Relaxed structures from a DFT study of these cases:
- TiCl4 adsorbed on a full inhibitor layer of butanethiol (bound by BuSH → C4H9S* + ½ H2; 5.7 per nm²) on bare Ru(0001)
- the reaction [C4H9S]* + TiCl4 → Cl* + [C4H9S]TiCl3 at a full inhibitor layer of butanethiol (bound by BuSH → C4H9S* + ½ H2; 5.7 per nm²) on bare Ru(0001)
- TiCl4 adsorbed on a full inhibitor layer of butanethiol (bound by BuSH → C4H9S* + ½ H2; 5.7 per nm²), less one molecule per cell, on bare Ru(0001)
- the reaction [C4H9S]* + TiCl4 → Cl* + [C4H9S]TiCl3 at a full inhibitor layer of butanethiol (bound by BuSH → C4H9S* + ½ H2; 5.7 per nm²), less one molecule per cell, on bare Ru(0001)
- the reaction TiCl4 → TiCl4* (between the inhibitors) at a full inhibitor layer of butanethiol (bound by BuSH → C4H9S* + ½ H2; 5.7 per nm²), less one molecule per cell, on bare Ru(0001)
- the reaction TiCl4 → TiCl3* + Cl* at a full inhibitor layer of butanethiol (bound by BuSH → C4H9S* + ½ H2; 5.7 per nm²), less one molecule per cell, on bare Ru(0001)

They can include metastable forms and reference structures, such as a clean host or a free molecule. Learned potentials proposed many of the starting structures, and made any amorphous part.

A slab (C36H81Ru100S9), relaxed in r2SCAN+rVV10 with the first 50 atoms held:
226
Lattice="13.485 0 0 -6.7425 11.6784 0 0 0 27.5" pbc="T T F"
Ru 0 1.557 6
Ru 2.697 1.557 6
Ru 5.394 1.557 6
Ru 8.091 1.557 6
Ru 10.788 1.557 6
Ru -1.349 3.893 6
Ru 1.348 3.893 6
Ru 4.045 3.893 6
Ru 6.742 3.893 6
Ru 9.439 3.893 6
Ru -2.697 6.229 6
Ru 0 6.229 6
Ru 2.697 6.229 6
Ru 5.394 6.229 6
Ru 8.091 6.229 6
Ru -4.046 8.564 6
Ru -1.349 8.564 6
Ru 1.348 8.564 6
Ru 4.045 8.564 6
Ru 6.742 8.564 6
Ru -5.394 10.9 6
Ru -2.697 10.9 6
Ru 0 10.9 6
Ru 2.697 10.9 6
Ru 5.394 10.9 6
Ru 1.348 0.779 8.126
Ru 4.045 0.779 8.126
Ru 6.742 0.779 8.126
Ru 9.439 0.779 8.126
Ru 12.136 0.779 8.126
Ru 0 3.114 8.126
Ru 2.697 3.114 8.126
Ru 5.394 3.114 8.126
Ru 8.091 3.114 8.126
Ru 10.788 3.114 8.126
Ru -1.349 5.45 8.126
Ru 1.348 5.45 8.126
Ru 4.045 5.45 8.126
Ru 6.742 5.45 8.126
Ru 9.439 5.45 8.126
Ru -2.697 7.786 8.126
Ru 0 7.786 8.126
Ru 2.697 7.786 8.126
Ru 5.394 7.786 8.126
Ru 8.091 7.786 8.126
Ru -4.046 10.121 8.126
Ru -1.349 10.121 8.126
Ru 1.348 10.121 8.126
Ru 4.045 10.121 8.126
Ru 6.742 10.121 8.126
Ru 0.006 1.554 10.237
Ru 2.695 1.562 10.238
Ru 5.397 1.558 10.244
Ru 8.08 1.56 10.237
Ru 10.788 1.567 10.227
Ru 1.355 3.888 10.243
Ru 4.055 3.888 10.248
Ru -2.691 6.24 10.247
Ru -0.006 6.216 10.219
Ru 2.7 6.231 10.237
Ru 8.098 6.218 10.232
Ru -4.031 8.575 10.241
Ru -1.355 8.574 10.244
Ru 1.358 8.565 10.243
Ru 4.06 8.576 10.236
Ru -2.682 10.902 10.244
Ru -1.344 3.905 10.253
Ru 6.739 3.894 10.253
Ru 9.444 3.893 10.25
Ru 5.407 6.237 10.251
Ru 6.734 8.562 10.253
Ru -5.38 10.9 10.251
Ru -0.011 10.896 10.273
Ru 2.715 10.902 10.271
Ru 5.37 10.883 10.263
Ru 1.369 0.794 12.31
Ru 4.057 0.783 12.285
Ru 6.758 0.825 12.313
Ru 9.454 0.805 12.285
Ru 12.18 0.781 12.313
Ru -0.044 3.135 12.324
Ru 2.7 3.102 12.316
Ru 5.419 3.115 12.281
Ru 8.053 3.133 12.333
Ru 10.82 3.111 12.281
Ru -1.342 5.425 12.343
Ru 4.06 5.432 12.306
Ru 9.424 5.431 12.311
Ru 1.402 5.453 12.297
Ru 6.752 5.462 12.283
Ru -2.689 7.759 12.325
Ru 0.004 7.789 12.265
Ru 2.692 7.781 12.31
Ru 5.443 7.771 12.337
Ru 8.097 7.782 12.3
Ru -4.038 10.086 12.323
Ru 1.361 10.101 12.299
Ru 6.756 10.14 12.316
Ru -1.305 10.132 12.586
Ru 3.962 10.195 12.631
S 0.069 0.007 14.063
S 2.752 4.684 14.082
S 4.077 8.375 14.066
S -4.175 8.58 14.095
S 5.19 0.209 14.158
S 8.52 4.406 14.227
S -0.032 8.956 14.211
S 10.118 0.126 14.349
S -0.72 4.235 14.275
H 6.27 5.412 14.67
H 10.583 3.236 14.942
H 7.999 0.695 15.315
C 7.159 5.146 15.259
C -1.952 3.472 15.425
H -3.505 11.403 15.421
H -0.421 6.951 15.459
H 7.408 8.578 15.536
H 1.553 10.65 15.543
H 7.59 6.076 15.64
H -1.797 8.046 15.591
C 2.013 11.638 15.603
H 11.985 2.532 15.747
H 1.117 5.102 15.738
C 2.195 5.289 15.73
H 2.363 6.37 15.697
C -0.708 7.987 15.65
C -5.056 8.934 15.693
C -2.448 11.31 15.678
C 4.015 8.916 15.837
H 4.547 9.865 15.845
H -5.077 10.023 15.756
H -2.202 10.252 15.782
C 13.136 0.059 15.854
H 12.084 0.361 15.879
H 2.957 9.12 16.014
H 5.883 3.644 16.152
H -2.61 5.352 16.213
H 6.461 10.707 16.21
H 0.487 1.995 16.293
H 7.589 3.381 16.417
C 6.821 4.164 16.382
C -2.141 4.431 16.585
H 5.614 7.718 16.643
H 1.558 0.659 16.665
C 0.509 0.976 16.696
H 4.314 1.455 16.82
C 4.682 0.425 16.909
H 9.864 1.237 16.913
H 2.717 3.539 16.857
C 2.88 4.623 16.905
H 3.963 4.778 16.853
H 4.02 7.035 16.899
H 9.119 7.253 16.86
C 4.576 7.976 16.882
C -4.422 8.346 16.936
H 0.951 8.489 16.914
C 9.35 0.27 16.967
H 5.773 0.49 16.966
H -1.152 4.722 16.966
C -0.146 8.511 16.956
H -3.393 8.705 17.037
H -0.419 9.566 17.082
H 3.376 11.209 17.218
H 9.508 3.639 17.372
C 10.521 3.856 17.729
C 6.748 4.836 17.75
H 5.898 5.527 17.78
H 7.588 1.101 17.87
H 7.644 5.456 17.886
H 10.951 2.897 18.038
H -0.317 6.662 18.031
H 7.228 8.402 18.042
C 8.321 0.319 18.091
C -0.012 0.95 18.133
H 12.412 1.225 18.129
H 1.023 11.052 18.121
H -3.688 11.4 18.137
C 2.336 5.168 18.225
H 2.426 6.262 18.231
H -1.706 7.706 18.209
C -0.611 7.708 18.165
C 4.496 8.664 18.249
C 8.254 8.763 18.162
H 5.116 9.569 18.218
H -5.297 9.857 18.173
H -2.243 10.42 18.234
C -2.595 11.458 18.186
H 1.261 4.964 18.277
H 3.467 9.015 18.403
H 6.771 11.599 18.509
H 10.115 5.785 18.616
H 0.69 2.906 18.723
H 5.784 3.178 18.76
H 7.538 3.197 18.918
C 6.649 3.833 18.889
C 10.471 4.799 18.923
H 1.817 1.598 19.085
C 0.759 1.87 19.062
H 5.907 7.378 19.3
C 8.96 0.585 19.447
H 4.207 1.545 19.449
H 9.492 1.54 19.447
C 3.037 4.585 19.443
H 4.108 4.794 19.415
H -2.018 4.935 19.355
C 4.907 7.795 19.43
H 1.055 8.24 19.449
C 4.57 0.514 19.45
H 5.659 0.552 19.535
H 2.918 3.502 19.48
C -0.039 8.243 19.471
C -4.666 8.275 19.488
H 4.219 6.959 19.559
H 8.773 7.187 19.564
H -3.621 8.574 19.608
H -0.359 9.275 19.646
H 9.809 4.432 19.71
H 2.942 11.483 19.698
H 6.559 4.325 19.86
H 0.381 1.825 20.085
H 8.216 0.619 20.247
H 4.179 0.024 20.345
H -0.357 7.645 20.327
H 8.255 8.686 20.329
H 2.638 4.996 20.373
H 4.905 8.373 20.357

A slab (C32ClH72Ru100S8), relaxed in r2SCAN+rVV10 with the first 50 atoms held:
213
Lattice="13.485 0 0 -6.7425 11.6784 0 0 0 32.5" pbc="T T F"
Ru 0 1.557 6
Ru 2.697 1.557 6
Ru 5.394 1.557 6
Ru 8.091 1.557 6
Ru 10.788 1.557 6
Ru -1.349 3.893 6
Ru 1.348 3.893 6
Ru 4.045 3.893 6
Ru 6.742 3.893 6
Ru 9.439 3.893 6
Ru -2.697 6.229 6
Ru 0 6.229 6
Ru 2.697 6.229 6
Ru 5.394 6.229 6
Ru 8.091 6.229 6
Ru -4.046 8.564 6
Ru -1.349 8.564 6
Ru 1.348 8.564 6
Ru 4.045 8.564 6
Ru 6.742 8.564 6
Ru -5.394 10.9 6
Ru -2.697 10.9 6
Ru 0 10.9 6
Ru 2.697 10.9 6
Ru 5.394 10.9 6
Ru 1.348 0.779 8.126
Ru 4.045 0.779 8.126
Ru 6.742 0.779 8.126
Ru 9.439 0.779 8.126
Ru 12.136 0.779 8.126
Ru 0 3.114 8.126
Ru 2.697 3.114 8.126
Ru 5.394 3.114 8.126
Ru 8.091 3.114 8.126
Ru 10.788 3.114 8.126
Ru -1.349 5.45 8.126
Ru 1.348 5.45 8.126
Ru 4.045 5.45 8.126
Ru 6.742 5.45 8.126
Ru 9.439 5.45 8.126
Ru -2.697 7.786 8.126
Ru 0 7.786 8.126
Ru 2.697 7.786 8.126
Ru 5.394 7.786 8.126
Ru 8.091 7.786 8.126
Ru -4.046 10.121 8.126
Ru -1.349 10.121 8.126
Ru 1.348 10.121 8.126
Ru 4.045 10.121 8.126
Ru 6.742 10.121 8.126
Ru 0.005 1.556 10.244
Ru 2.69 1.575 10.227
Ru 5.402 1.559 10.243
Ru 8.077 1.556 10.235
Ru 10.788 1.567 10.248
Ru 4.048 3.895 10.237
Ru 6.746 3.891 10.246
Ru 9.436 3.895 10.232
Ru -2.692 6.244 10.239
Ru 0.002 6.216 10.222
Ru 8.091 6.225 10.227
Ru -4.032 8.579 10.25
Ru -1.354 8.571 10.244
Ru 1.358 8.567 10.245
Ru 4.055 8.571 10.225
Ru -2.692 10.9 10.245
Ru -1.352 3.896 10.256
Ru 1.358 3.886 10.256
Ru 2.7 6.233 10.259
Ru 5.401 6.234 10.252
Ru 6.736 8.572 10.262
Ru -5.385 10.904 10.256
Ru -0.014 10.898 10.278
Ru 2.717 10.891 10.271
Ru 5.379 10.883 10.276
Ru 1.353 0.798 12.307
Ru 4.055 0.779 12.269
Ru 6.767 0.829 12.318
Ru 9.456 0.782 12.276
Ru 12.151 0.818 12.291
Ru -0.003 3.145 12.322
Ru 2.736 3.113 12.304
Ru 5.391 3.144 12.297
Ru 8.085 3.114 12.313
Ru 10.799 3.118 12.3
Ru -1.321 5.444 12.314
Ru 4.059 5.414 12.302
Ru 9.435 5.427 12.305
Ru 1.36 5.478 12.3
Ru 6.755 5.491 12.267
Ru 5.467 7.749 12.333
Ru -2.689 7.752 12.329
Ru 0.007 7.801 12.273
Ru 2.688 7.759 12.316
Ru 8.104 7.766 12.301
Ru -4.044 10.089 12.344
Ru 1.36 10.118 12.314
Ru 6.763 10.168 12.339
Ru -1.319 10.15 12.577
Ru 4.022 10.194 12.578
S 4.085 8.375 13.995
S 9.169 4.008 14.148
S -0.135 4.622 14.14
S -4.113 8.488 14.103
S 0.073 9.082 14.133
S 5.172 0.205 14.159
S 10.487 0.163 14.23
Cl 4.065 3.887 14.318
S -5.86 11.378 14.265
H 7.229 5.14 14.99
H 8.46 0.801 15.324
H 12.685 1.154 15.3
H -1.641 3.199 15.318
H -3.526 11.38 15.415
C 8.074 4.65 15.491
H 7.815 7.295 15.479
H 7.512 9.038 15.465
H 1.998 10.75 15.514
C 9.212 0.053 15.585
C 0.164 0.749 15.605
H -1.559 8.216 15.647
C 8.281 8.272 15.598
H 0.882 1.569 15.694
C -0.938 3.958 15.672
H -0.05 7.29 15.671
C -0.47 8.296 15.721
C -2.468 11.379 15.695
C 4.103 8.636 15.81
H 7.067 2.799 15.899
H -2.406 5.5 15.924
H -2.172 10.349 15.898
H 8.662 5.41 16.014
H 3.149 9.118 16.038
H 4.911 9.35 15.988
H -0.136 3.468 16.228
H 3.573 6.598 16.257
C 7.605 3.58 16.449
H 5.283 6.957 16.447
C -1.65 4.982 16.527
H 4.287 1.644 16.618
C 4.277 7.361 16.609
H 6.006 10.896 16.806
C 9.842 0.34 16.93
C 4.559 0.613 16.873
H 10.32 1.326 16.889
H 8.474 3.105 16.918
H -0.946 5.741 16.88
C -4.48 8.417 16.917
C -0.009 9.053 16.95
H -0.255 10.116 16.855
C -6.673 11.634 16.892
H -3.67 7.681 16.985
H 1.084 9.001 17.019
H -4.011 9.404 16.97
H -5.752 11.055 17.03
H 5.633 0.615 17.093
H 5.717 4.383 17.094
H 3.899 11.299 17.139
H 10.537 3.49 17.357
C 6.706 4.191 17.525
C -2.292 4.285 17.726
H 2.709 0.112 17.829
H 7.97 0.941 17.799
H 7.111 5.17 17.808
H 12.378 1.377 17.999
H 7.212 8.945 17.978
C 3.77 0.141 18.095
C 8.825 0.312 18.066
C -0.169 0.827 18.12
H 9.567 5.674 18.09
H 7.607 7.243 18.059
C 4.045 7.645 18.094
C 8.048 8.246 18.095
H -1.721 8.517 18.132
H 0.624 1.583 18.182
H 3.013 7.994 18.226
C -0.63 8.499 18.23
H 1.692 10.974 18.171
H -1.508 3.787 18.309
H -0.354 7.444 18.341
H -2.689 10.785 18.319
H 4.688 8.478 18.406
H 6.231 2.328 18.512
C 10.404 5.222 18.627
H 3.717 5.577 18.66
C 6.593 3.324 18.767
H -2.448 6.034 18.996
H 5.355 6.153 18.955
C 4.303 6.44 18.986
H 3.71 2.042 19.14
H 7.568 3.209 19.248
C 3.947 0.995 19.342
H 9.786 1.803 19.311
C 13.283 0.011 19.405
C 9.415 0.777 19.389
C -4.764 8.469 19.443
H -0.471 10.332 19.379
H 5.777 10.907 19.35
H 5.902 3.749 19.499
H 9.995 4.698 19.494
C -0.213 9.273 19.473
H -4.333 9.472 19.501
H -3.955 7.753 19.602
H 0.867 9.212 19.634
H -5.985 11.195 19.577
H 10.257 0.146 19.686
H 4.973 0.955 19.714
H 4.043 6.651 20.026
H 3.291 0.651 20.145
H 8.676 0.748 20.192
H 13.063 0.631 20.275
H 8.012 8.363 20.267
H -0.706 8.888 20.367

A molecule (C4Cl3H9STi), relaxed in r2SCAN+rVV10:
18
C4Cl3H9STi
C -1.723 -0.909 2.037
C -0.784 -0.236 1.047
C -0.853 -0.873 -0.335
C 0.067 -0.232 -1.363
S 1.841 -0.567 -0.979
H -2.76 -0.849 1.7
H -1.475 -1.966 2.156
H -1.665 -0.441 3.02
H 0.245 -0.286 1.416
H -1.027 0.828 0.962
H -0.631 -1.943 -0.266
H -1.875 -0.791 -0.724
H -0.105 0.848 -1.405
H -0.094 -0.631 -2.364
Ti 2.548 1.544 -1.18
Cl 2.022 2.267 -3.185
Cl 4.702 1.452 -0.878
Cl 1.564 2.786 0.341

A slab (C32Cl4H72Ru100S8Ti), relaxed in r2SCAN+rVV10 with the first 50 atoms held:
217
Lattice="13.485 0 0 -6.7425 11.6784 0 0 0 30" pbc="T T F"
Ru 0 1.557 6
Ru 2.697 1.557 6
Ru 5.394 1.557 6
Ru 8.091 1.557 6
Ru 10.788 1.557 6
Ru -1.349 3.893 6
Ru 1.348 3.893 6
Ru 4.045 3.893 6
Ru 6.742 3.893 6
Ru 9.439 3.893 6
Ru -2.697 6.229 6
Ru 0 6.229 6
Ru 2.697 6.229 6
Ru 5.394 6.229 6
Ru 8.091 6.229 6
Ru -4.046 8.564 6
Ru -1.349 8.564 6
Ru 1.348 8.564 6
Ru 4.045 8.564 6
Ru 6.742 8.564 6
Ru -5.394 10.9 6
Ru -2.697 10.9 6
Ru 0 10.9 6
Ru 2.697 10.9 6
Ru 5.394 10.9 6
Ru 1.348 0.779 8.126
Ru 4.045 0.779 8.126
Ru 6.742 0.779 8.126
Ru 9.439 0.779 8.126
Ru 12.136 0.779 8.126
Ru 0 3.114 8.126
Ru 2.697 3.114 8.126
Ru 5.394 3.114 8.126
Ru 8.091 3.114 8.126
Ru 10.788 3.114 8.126
Ru -1.349 5.45 8.126
Ru 1.348 5.45 8.126
Ru 4.045 5.45 8.126
Ru 6.742 5.45 8.126
Ru 9.439 5.45 8.126
Ru -2.697 7.786 8.126
Ru 0 7.786 8.126
Ru 2.697 7.786 8.126
Ru 5.394 7.786 8.126
Ru 8.091 7.786 8.126
Ru -4.046 10.121 8.126
Ru -1.349 10.121 8.126
Ru 1.348 10.121 8.126
Ru 4.045 10.121 8.126
Ru 6.742 10.121 8.126
Ru 5.386 1.557 10.241
Ru 8.091 1.553 10.244
Ru 10.789 1.557 10.232
Ru -1.359 3.889 10.241
Ru 6.738 3.897 10.246
Ru -2.707 6.241 10.221
Ru -0.005 6.225 10.229
Ru 5.401 6.234 10.245
Ru 8.092 6.229 10.248
Ru -4.046 8.571 10.233
Ru -1.352 8.557 10.248
Ru 4.052 8.563 10.235
Ru 0.003 10.907 10.249
Ru 2.704 10.906 10.232
Ru 0.009 1.545 10.255
Ru 2.683 1.56 10.257
Ru 1.359 3.886 10.252
Ru 4.042 3.891 10.257
Ru 9.444 3.893 10.254
Ru 2.699 6.231 10.264
Ru 1.356 8.557 10.254
Ru 6.741 8.566 10.255
Ru -5.386 10.906 10.264
Ru -2.706 10.9 10.253
Ru 5.395 10.901 10.263
Ru 12.186 0.746 12.349
Ru 1.349 0.778 12.31
Ru 4.022 0.769 12.322
Ru 6.781 0.781 12.319
Ru 9.45 0.763 12.31
Ru 0.009 3.118 12.313
Ru 5.408 3.102 12.318
Ru 10.789 3.101 12.32
Ru 8.085 3.155 12.311
Ru 4.043 5.423 12.323
Ru 9.423 5.425 12.322
Ru -1.351 5.451 12.283
Ru 1.323 5.472 12.308
Ru 6.743 5.465 12.28
Ru -2.695 7.758 12.313
Ru 0.003 7.799 12.323
Ru 2.703 7.771 12.33
Ru 5.435 7.765 12.341
Ru 8.073 7.777 12.321
Ru -1.337 10.116 12.307
Ru 1.337 10.132 12.315
Ru 4.048 10.118 12.313
Ru 6.755 10.156 12.294
Ru 2.698 3.141 12.362
Ru -4.054 10.165 12.352
S 5.365 1.503 14.03
S 10.769 1.524 14.049
S -0.158 4.644 14.049
S -4.051 8.541 14.005
S 4.085 8.578 14.017
S 0.03 9.324 14.054
S 3.569 4.286 14.303
S 8.651 4.353 14.276
H 7.287 6.245 14.993
H 6.428 4.71 15.215
H 2.275 6.129 15.229
C 7.392 5.212 15.34
H -2.032 4.312 15.434
H 5.573 10.563 15.378
H 8.933 1.371 15.524
C 2.583 5.149 15.603
C 9.997 1.193 15.702
H 3.756 1.922 15.71
C -1.01 4.608 15.673
C 4.74 1.448 15.764
H 1.695 4.539 15.771
H -1.465 6.693 15.754
C -4.211 8.358 15.829
C 4.255 8.928 15.816
H 10.156 0.123 15.859
H 6.382 9.115 15.945
C 0.284 9.184 15.871
H 4.598 0.386 15.981
H 8.227 8.097 15.994
H 1.129 8.502 15.998
H -3.594 7.495 16.094
H 3.341 9.466 16.087
C 5.501 9.746 16.108
H 1.443 10.962 16.135
H -0.282 11.216 16.121
H -4.313 10.479 16.157
H -0.526 3.822 16.257
H 4.255 7.958 16.319
H -0.615 8.698 16.254
C -0.954 5.947 16.375
H 5.687 3.205 16.523
H 0.088 6.272 16.462
H -2.749 9.769 16.538
C 0.497 10.549 16.494
H 10.367 3.092 16.596
C -3.832 9.601 16.606
H 6.676 1.76 16.655
H 4.325 5.797 16.681
C 10.515 2.038 16.845
C 5.651 2.137 16.756
C 7.905 5.149 16.771
H 8.939 5.512 16.786
C 3.4 5.242 16.876
H 11.59 1.883 16.989
H 7.947 4.103 17.101
H 3.702 4.236 17.188
H 6.949 6.981 17.348
C 5.502 10.322 17.526
H 4.692 11.055 17.609
H -2.65 5.658 17.674
C 7.075 5.969 17.749
H 2.376 6.932 17.712
H 6.425 10.892 17.671
Cl 1.208 2.357 17.799
H 6.068 5.548 17.815
C -1.575 5.853 17.766
H 8.682 1.752 17.918
C 2.617 5.903 18.005
C 0.469 10.533 18.023
C 9.756 1.739 18.136
H 1.657 5.387 18.126
H -1.746 7.99 18.126
H -5.357 9.381 18.093
C -4.266 9.458 18.064
C 5.154 1.929 18.184
H 4.106 2.24 18.251
H -1.157 4.985 18.285
H 2.58 10.179 18.336
H 5.157 0.859 18.411
H 1.605 8.711 18.376
H -0.486 10.118 18.363
H 0.495 11.569 18.376
H 9.984 0.725 18.482
H -3.885 8.515 18.469
H 4.408 8.738 18.546
H -4.117 11.572 18.509
C -1.339 7.097 18.609
H 6.156 8.547 18.597
C 5.351 9.283 18.63
C 1.62 9.766 18.655
H -0.269 7.261 18.764
H 9.788 3.754 18.929
C -3.808 10.615 18.936
H -2.719 10.633 19.026
H 5.898 3.761 19.061
C 7.7 6.033 19.136
H 8.705 6.461 19.092
H 7.037 2.419 19.153
C 5.978 2.684 19.215
C 10.068 2.743 19.235
H 4.326 6.414 19.247
C 3.367 5.895 19.33
H 11.134 2.752 19.468
H 7.786 5.037 19.575
H -1.806 7.008 19.592
H 5.372 9.754 19.613
H 3.571 4.871 19.653
H 1.584 9.816 19.744
H 7.106 6.646 19.818
H -4.221 10.547 19.943
Ti 0.936 2.318 20.012
H 2.79 6.38 20.119
H 5.637 2.47 20.229
H 9.533 2.509 20.158
Cl 13.024 0.682 20.507
Cl 0.118 4.261 20.669
Cl 2.87 1.991 21.016

A slab (C32Cl4H72Ru100S8Ti), relaxed in r2SCAN+rVV10 with the first 50 atoms held:
217
Lattice="13.485 0 0 -6.7425 11.6784 0 0 0 30" pbc="T T F"
Ru 0 1.557 6
Ru 2.697 1.557 6
Ru 5.394 1.557 6
Ru 8.091 1.557 6
Ru 10.788 1.557 6
Ru -1.349 3.893 6
Ru 1.348 3.893 6
Ru 4.045 3.893 6
Ru 6.742 3.893 6
Ru 9.439 3.893 6
Ru -2.697 6.229 6
Ru 0 6.229 6
Ru 2.697 6.229 6
Ru 5.394 6.229 6
Ru 8.091 6.229 6
Ru -4.046 8.564 6
Ru -1.349 8.564 6
Ru 1.348 8.564 6
Ru 4.045 8.564 6
Ru 6.742 8.564 6
Ru -5.394 10.9 6
Ru -2.697 10.9 6
Ru 0 10.9 6
Ru 2.697 10.9 6
Ru 5.394 10.9 6
Ru 1.348 0.779 8.126
Ru 4.045 0.779 8.126
Ru 6.742 0.779 8.126
Ru 9.439 0.779 8.126
Ru 12.136 0.779 8.126
Ru 0 3.114 8.126
Ru 2.697 3.114 8.126
Ru 5.394 3.114 8.126
Ru 8.091 3.114 8.126
Ru 10.788 3.114 8.126
Ru -1.349 5.45 8.126
Ru 1.348 5.45 8.126
Ru 4.045 5.45 8.126
Ru 6.742 5.45 8.126
Ru 9.439 5.45 8.126
Ru -2.697 7.786 8.126
Ru 0 7.786 8.126
Ru 2.697 7.786 8.126
Ru 5.394 7.786 8.126
Ru 8.091 7.786 8.126
Ru -4.046 10.121 8.126
Ru -1.349 10.121 8.126
Ru 1.348 10.121 8.126
Ru 4.045 10.121 8.126
Ru 6.742 10.121 8.126
Ru 0.009 1.544 10.248
Ru 5.39 1.553 10.239
Ru 10.794 1.557 10.235
Ru -1.358 3.887 10.25
Ru 6.732 3.903 10.247
Ru -2.7 6.237 10.23
Ru -0.003 6.224 10.236
Ru 5.398 6.235 10.237
Ru 8.087 6.23 10.247
Ru -4.045 8.572 10.236
Ru 4.05 8.564 10.236
Ru -2.707 10.904 10.249
Ru 0.006 10.904 10.243
Ru 2.709 10.907 10.248
Ru 5.399 10.898 10.25
Ru 2.684 1.562 10.261
Ru 8.099 1.55 10.256
Ru 1.359 3.886 10.253
Ru 4.041 3.893 10.255
Ru 9.454 3.893 10.253
Ru 2.696 6.23 10.262
Ru -1.354 8.554 10.252
Ru 1.354 8.556 10.253
Ru 6.741 8.563 10.258
Ru -5.388 10.908 10.255
Ru 9.43 0.749 12.33
Ru 1.343 0.773 12.309
Ru 4.014 0.764 12.326
Ru 6.78 0.766 12.312
Ru 12.175 0.753 12.34
Ru 0.014 3.118 12.318
Ru 5.4 3.093 12.308
Ru 8.074 3.125 12.294
Ru 10.797 3.108 12.328
Ru -1.351 5.449 12.301
Ru 4.049 5.421 12.32
Ru 6.785 5.44 12.31
Ru 9.431 5.441 12.311
Ru 1.334 5.47 12.312
Ru -2.692 7.764 12.322
Ru 0.003 7.804 12.326
Ru 2.7 7.768 12.329
Ru 5.427 7.764 12.333
Ru 8.072 7.794 12.321
Ru -1.347 10.116 12.301
Ru 1.334 10.12 12.313
Ru 4.059 10.109 12.319
Ru -4.056 10.159 12.342
Ru 6.754 10.168 12.292
Ru 2.703 3.144 12.369
S 5.4 1.494 14.001
S 10.803 1.518 14.021
S -4.063 8.585 14.02
S 4.064 8.556 14.018
S -0.138 4.636 14.055
S 8.157 4.718 14.132
S 0.027 9.336 14.06
S 3.627 4.284 14.315
H 7.447 6.688 15.243
H 2.392 6.158 15.261
H -1.896 4.081 15.53
H -3.592 10.919 15.461
C 2.67 5.167 15.628
H 6.404 5.314 15.646
C 7.443 5.645 15.568
H 5.996 9.876 15.566
C -0.893 4.466 15.718
C 11.246 1.23 15.785
C 5.006 1.448 15.785
H 1.762 4.585 15.784
H 1.212 8.293 15.82
C 4.143 8.84 15.837
C -4.206 8.916 15.833
C 0.41 9.037 15.829
H 11.238 0.144 15.899
H 12.285 1.566 15.853
H 3.982 1.828 15.851
H 4.999 0.387 16.038
H -1.572 6.483 15.952
H 8.208 9.045 16
H 3.456 9.668 16.029
H 1.698 10.731 16.112
H -0.3 3.713 16.243
H 6.154 8.239 16.19
H -2.363 9.937 16.249
C -3.437 10.16 16.237
H 3.752 7.936 16.31
H -3.869 8.008 16.338
H -0.482 8.575 16.256
C 5.561 9.156 16.273
H 5.911 3.29 16.38
H 6.989 1.904 16.496
H 10.119 2.943 16.457
C -0.91 5.778 16.47
H 0.093 6.217 16.455
H 0.026 11.044 16.51
C 0.813 10.287 16.583
C 5.956 2.233 16.66
H 9.273 5.699 16.69
C 10.356 1.929 16.796
H 4.391 5.795 16.78
H 9.398 1.405 16.878
C 3.475 5.205 16.916
C 8.22 5.437 16.852
H 8.199 4.379 17.136
H 3.798 4.187 17.16
H -4.954 10.983 17.502
C -3.894 10.718 17.585
Cl 1.486 2.31 17.727
H 7.658 7.344 17.671
C 5.637 9.72 17.691
H 5.164 10.707 17.708
H -3.37 11.661 17.764
H -2.374 5.194 17.937
C -1.346 5.571 17.916
H 2.445 6.818 17.92
H 6.688 9.896 17.94
H 11.997 2.553 18.019
C 7.631 6.291 17.973
C 11.068 1.985 18.148
C 5.555 2.056 18.124
H 1.693 5.247 18.117
C 2.663 5.755 18.087
H 6.57 6.039 18.082
H 1.703 9.051 18.107
C 1.077 9.95 18.051
H 4.484 2.26 18.228
H -1.816 7.654 18.283
H 5.682 1.005 18.411
H 11.38 0.978 18.44
H -0.728 4.791 18.372
H 2.743 11.285 18.408
H 0.128 9.683 18.529
H 3.94 8.694 18.596
H -4.177 8.831 18.641
H 7.906 0.326 18.732
C -1.235 6.846 18.736
H 6.132 4.007 18.844
H -0.194 7.176 18.795
H 5.478 7.854 18.781
C 5.01 8.839 18.762
C -3.679 9.795 18.775
C 1.746 11.083 18.81
H -2.615 9.601 18.933
H 7.412 2.799 18.962
H 9.878 3.593 18.982
C 6.336 2.956 19.064
H 9.403 6.366 19.223
C 10.245 2.604 19.265
C 8.34 6.126 19.309
C 3.37 5.564 19.422
H 4.35 6.046 19.427
H 9.382 1.984 19.512
H 3.527 4.501 19.625
H 8.257 5.102 19.678
H 5.131 9.286 19.75
H -4.07 10.24 19.691
H -1.597 6.704 19.756
Ti 1.253 1.959 19.917
H 1.859 10.846 19.869
H 6.064 2.777 20.106
H 7.912 6.789 20.064
H 10.843 2.718 20.171
H 2.788 5.975 20.248
Cl 0 0.175 20.295
Cl 3.242 1.601 20.806
Cl 0.314 3.755 20.798
